Relaxed structures: P-6c2 BaTiSi3O9(0001) on Fm-3m K2O(111)

4 cells of BaTiSi3O9(0001) on 9 of K2O(111), with [11-20] along [10-1]; the film is strained by +1.3% and +1.3% in the plane and −0.9% along its normal. The learned potential PET-MAD placed the film on the substrate, for up to three pairs of terminations. DFT then relaxed up to 6 Å on each side of the interface, with the rest of the substrate held and the rest of the film rigid, and the same atoms of each slab alone.

The strained slab of P-6c2 BaTiSi3O9(0001) alone (16 Ba, 144 O, 48 Si and 16 Ti atoms), relaxed in r2SCAN+rVV10:
224
Lattice="13.4311 0 0 -6.7156 11.6317 0 0 0 33.6" pbc="T T F"
O -1.931 5.138 7.35
O 4.782 5.135 7.349
O -5.552 9.649 7.259
O 1.164 9.65 7.259
O -1.083 2.494 7.597
O 5.633 2.492 7.599
Ba -2.104 7.243 8.43
Ba 4.612 7.241 8.428
Ti -1.863 3.785 8.465
Ti 4.852 3.783 8.465
Ba 1.014 1.94 8.602
Ba 7.731 1.941 8.603
Ti -5.534 9.643 8.901
Ti 1.183 9.643 8.901
O 3.598 2.529 9.532
O 10.315 2.53 9.532
O -0.335 3.997 9.636
O 6.381 3.998 9.636
O 0.327 8.095 9.585
O 7.042 8.094 9.584
O -3.774 9.699 9.584
O 2.942 9.699 9.584
O -6.407 11.155 9.633
O 0.309 11.156 9.633
O -2.981 5.282 9.738
O 3.735 5.283 9.738
O 3.037 0.391 10.942
O 9.753 0.391 10.942
O 5.55 1.204 10.917
O 12.266 1.205 10.917
Si 3.982 1.762 10.884
Si 10.698 1.762 10.884
Si 0.674 7.458 11.048
Si 7.39 7.458 11.048
Si -3.344 10.42 10.98
Si 3.371 10.42 10.98
Si -0.52 11.332 11.025
Si 6.196 11.332 11.026
Si 0.028 4.583 11.081
Si 6.743 4.583 11.081
Si 2.903 5.43 11.073
Si 9.618 5.43 11.073
O 2.221 6.954 11.087
O 8.937 6.954 11.087
O -1.724 10.236 11.099
O 4.992 10.237 11.101
O 1.645 4.393 11.237
O 8.36 4.393 11.237
O -0.332 6.18 11.183
O 6.384 6.18 11.184
O 3.661 2.576 12.244
O 10.377 2.576 12.244
O -0.598 3.774 12.309
O 6.118 3.774 12.309
O 0.295 8.439 12.258
O 7.011 8.44 12.257
O -3.965 9.681 12.264
O 2.75 9.682 12.264
O -6.289 11.234 12.315
O 0.426 11.234 12.315
O -2.898 5.397 12.398
O 3.817 5.397 12.398
Ba 1.176 1.984 13.403
Ba 7.892 1.984 13.403
Ti -2.184 3.919 13.403
Ti 4.532 3.919 13.403
Ba -2.182 7.8 13.403
Ba 4.534 7.8 13.403
Ti -5.542 9.735 13.403
Ti 1.174 9.735 13.403
O -1.336 2.544 14.496
O 5.379 2.544 14.496
O 2.916 3.877 14.494
O 9.632 3.877 14.494
O -1.414 5.341 14.495
O 5.301 5.341 14.495
O -4.694 8.36 14.496
O 2.022 8.36 14.496
O -0.442 9.693 14.494
O 6.274 9.693 14.494
O -4.772 11.157 14.495
O 1.944 11.157 14.495
O 6.02 0.403 15.826
O 12.735 0.403 15.826
O 3.476 1.152 15.825
O 10.191 1.152 15.825
Si 5.018 1.716 15.828
Si 11.734 1.716 15.828
O 0.743 4.39 15.827
O 7.459 4.39 15.827
Si 2.381 4.601 15.827
Si 9.096 4.601 15.827
Si -0.517 5.444 15.826
Si 6.199 5.444 15.826
O 2.662 6.219 15.826
O 9.378 6.219 15.826
O 0.118 6.968 15.825
O 6.834 6.968 15.825
Si 1.661 7.531 15.828
Si 8.376 7.531 15.828
O -2.615 10.206 15.827
O 4.101 10.206 15.827
Si -0.977 10.417 15.827
Si 5.739 10.417 15.827
Si -3.875 11.26 15.826
Si 2.841 11.26 15.826
O -1.335 2.541 17.161
O 5.38 2.541 17.161
O 2.917 3.874 17.157
O 9.633 3.874 17.157
O -1.413 5.342 17.158
O 5.302 5.342 17.158
O -4.693 8.357 17.161
O 2.022 8.357 17.161
O -0.441 9.69 17.157
O 6.275 9.69 17.157
O -4.771 11.158 17.158
O 1.944 11.158 17.158
Ba 1.175 1.987 18.256
Ba 7.891 1.987 18.256
Ti -2.182 3.92 18.25
Ti 4.533 3.92 18.25
Ba -2.182 7.803 18.256
Ba 4.533 7.803 18.256
Ti -5.54 9.736 18.25
Ti 1.176 9.736 18.25
O 3.685 2.545 19.345
O 10.401 2.545 19.345
O -0.568 3.875 19.343
O 6.147 3.875 19.343
O -2.954 5.342 19.34
O 3.762 5.342 19.34
O 0.327 8.361 19.345
O 7.043 8.361 19.345
O -3.926 9.691 19.343
O 2.79 9.691 19.343
O -6.311 11.158 19.34
O 0.404 11.158 19.34
O 3.045 0.402 20.672
O 9.76 0.402 20.672
O 5.589 1.151 20.673
O 12.304 1.151 20.673
Si 4.046 1.716 20.674
Si 10.761 1.716 20.674
O 1.607 4.39 20.674
O 8.322 4.39 20.674
Si -0.031 4.601 20.676
Si 6.684 4.601 20.676
Si 2.867 5.443 20.673
Si 9.583 5.443 20.673
O -0.313 6.218 20.672
O 6.402 6.218 20.672
O 2.231 6.967 20.673
O 8.946 6.967 20.673
Si 0.688 7.531 20.674
Si 7.404 7.531 20.674
O -1.751 10.205 20.674
O 4.964 10.205 20.674
Si -3.389 10.416 20.676
Si 3.326 10.416 20.676
Si -0.491 11.259 20.673
Si 6.225 11.259 20.673
O 3.616 2.597 21.946
O 10.331 2.597 21.946
O -3.969 9.626 21.934
O 2.746 9.626 21.934
O -0.566 3.886 22.044
O 6.149 3.886 22.044
O -2.872 5.399 21.959
O 3.844 5.399 21.959
O 0.259 8.361 22.001
O 6.974 8.361 22.001
O -6.272 11.16 22.005
O 0.443 11.16 22.005
Ti 4.464 3.879 22.965
Ti 11.18 3.879 22.965
Ba -2.204 8.034 23.104
Ba 4.511 8.034 23.104
Ti -5.561 9.693 23.113
Ti 1.154 9.693 23.113
Ba 1.001 1.706 23.656
Ba 7.717 1.706 23.656
O 2.823 4.183 23.99
O 9.539 4.183 23.99
O 1.987 7.917 23.976
O 8.703 7.917 23.976
O 4.891 2.495 24.197
O 11.607 2.495 24.197
O -4.384 10.612 24.205
O 2.332 10.612 24.205
O -0.378 10.165 24.305
O 6.337 10.165 24.305
O -1.163 5.309 24.439
O 5.552 5.309 24.439
Si 0.064 5.512 25.347
Si 6.78 5.512 25.347
Si 2.767 4.534 25.547
Si 9.483 4.534 25.547
Si 2.029 7.586 25.548
Si 8.745 7.586 25.548
Si 4.271 1.867 25.573
Si 10.986 1.867 25.573
O 2.98 0.867 25.701
O 9.695 0.867 25.701
O 1.073 4.347 25.804
O 7.789 4.347 25.804
Si -4.09 10.651 25.824
Si 2.626 10.651 25.824
Si -0.711 10.954 25.75
Si 6.004 10.954 25.75
O 5.651 0.986 25.923
O 12.366 0.986 25.923
O 2.948 6.168 25.854
O 9.664 6.168 25.854
O 0.478 6.957 25.893
O 7.193 6.957 25.893
O -2.282 10.398 26.081
O 4.434 10.398 26.081
O 3.662 3.352 26.291
O 10.377 3.352 26.291
O -4.294 8.939 26.318
O 2.421 8.939 26.318
O -5.83 11.006 26.337
O 0.886 11.006 26.337
